Relaxed structures from a DFT study of NHN adsorbed on Ru(10-11)

They can include metastable forms and reference structures, such as a clean host or a free molecule. Learned potentials proposed many of the starting structures, and made any amorphous part.

A slab (HN2Ru56), relaxed in rev-vdW-DF2 with the first 28 atoms held:
59
Lattice="9.7555 0 0 -4.8777 9.4871 0 0 0 22.5" pbc="T T F"
Ru 3.493 0 6
Ru 8.371 1.355 6
Ru 3.493 2.711 6
Ru -1.385 4.066 6
Ru 3.493 5.421 6
Ru -1.385 6.777 6
Ru 3.493 8.132 6
Ru 0.866 0 6.343
Ru 5.743 1.355 6.343
Ru 0.866 2.711 6.343
Ru 5.744 4.066 6.343
Ru 0.866 5.421 6.343
Ru 5.744 6.777 6.343
Ru 0.866 8.132 6.343
Ru 7.241 0 8.058
Ru 2.363 1.355 8.058
Ru 7.241 2.711 8.058
Ru 2.363 4.066 8.058
Ru -2.515 5.421 8.058
Ru 2.363 6.777 8.058
Ru -2.515 8.132 8.058
Ru 4.614 0 8.401
Ru -0.264 1.355 8.401
Ru 4.614 2.711 8.401
Ru -0.264 4.066 8.401
Ru 4.614 5.421 8.401
Ru -0.264 6.777 8.401
Ru 4.614 8.132 8.401
Ru 6.106 4.075 10.136
Ru 1.234 8.138 10.135
Ru 1.236 0.011 10.162
Ru 6.107 1.361 10.163
Ru 1.238 2.713 10.162
Ru 1.216 5.427 10.152
Ru 6.096 6.785 10.155
Ru 3.478 1.358 10.481
Ru -1.4 2.724 10.472
Ru 3.472 4.06 10.495
Ru -1.403 5.433 10.485
Ru 3.475 6.776 10.486
Ru -1.406 8.148 10.495
Ru 3.477 9.485 10.472
Ru 0.106 1.362 12.119
Ru 0.128 4.076 12.141
Ru 5.009 5.42 12.139
Ru 0.13 6.794 12.138
Ru 5.016 8.132 12.141
Ru 5.028 0.013 12.214
Ru 5.03 2.708 12.212
Ru 7.302 1.359 12.44
Ru 7.225 4.071 12.423
Ru 2.333 5.442 12.424
Ru -2.541 6.763 12.43
Ru 2.352 8.14 12.421
Ru 2.361 2.795 12.51
Ru -2.518 9.422 12.51
N 3.017 1.364 13.699
N 4.409 1.361 13.692
H 4.798 1.359 14.642

A slab (HN2Ru56), relaxed in rev-vdW-DF2 with the first 28 atoms held:
59
Lattice="9.7555 0 0 -4.8777 9.4871 0 0 0 22.5" pbc="T T F"
Ru 3.493 0 6
Ru 8.371 1.355 6
Ru 3.493 2.711 6
Ru -1.385 4.066 6
Ru 3.493 5.421 6
Ru -1.385 6.777 6
Ru 3.493 8.132 6
Ru 0.866 0 6.343
Ru 5.743 1.355 6.343
Ru 0.866 2.711 6.343
Ru 5.744 4.066 6.343
Ru 0.866 5.421 6.343
Ru 5.744 6.777 6.343
Ru 0.866 8.132 6.343
Ru 7.241 0 8.058
Ru 2.363 1.355 8.058
Ru 7.241 2.711 8.058
Ru 2.363 4.066 8.058
Ru -2.515 5.421 8.058
Ru 2.363 6.777 8.058
Ru -2.515 8.132 8.058
Ru 4.614 0 8.401
Ru -0.264 1.355 8.401
Ru 4.614 2.711 8.401
Ru -0.264 4.066 8.401
Ru 4.614 5.421 8.401
Ru -0.264 6.777 8.401
Ru 4.614 8.132 8.401
Ru 1.238 2.713 10.125
Ru 6.106 4.082 10.14
Ru 6.1 6.777 10.117
Ru 1.229 8.142 10.139
Ru 1.219 0.002 10.151
Ru 6.097 1.372 10.156
Ru 1.228 5.423 10.167
Ru 8.344 0.007 10.478
Ru 3.478 1.351 10.483
Ru -1.392 2.723 10.493
Ru 3.476 4.067 10.479
Ru -1.407 5.423 10.478
Ru 3.473 6.785 10.479
Ru -1.395 8.127 10.496
Ru 5.009 0.022 12.144
Ru 0.132 1.34 12.138
Ru 5.012 2.725 12.145
Ru 5.024 5.425 12.136
Ru 5.019 8.141 12.139
Ru 0.129 6.79 12.199
Ru 0.158 4.086 12.251
Ru 2.339 0.022 12.425
Ru 7.217 1.344 12.425
Ru 2.331 2.71 12.42
Ru 2.412 5.437 12.441
Ru 2.346 8.143 12.418
Ru 7.249 4.026 12.511
Ru -2.561 6.833 12.513
N -1.08 4.744 13.666
N -1.067 6.128 13.768
H -0.95 6.452 14.737
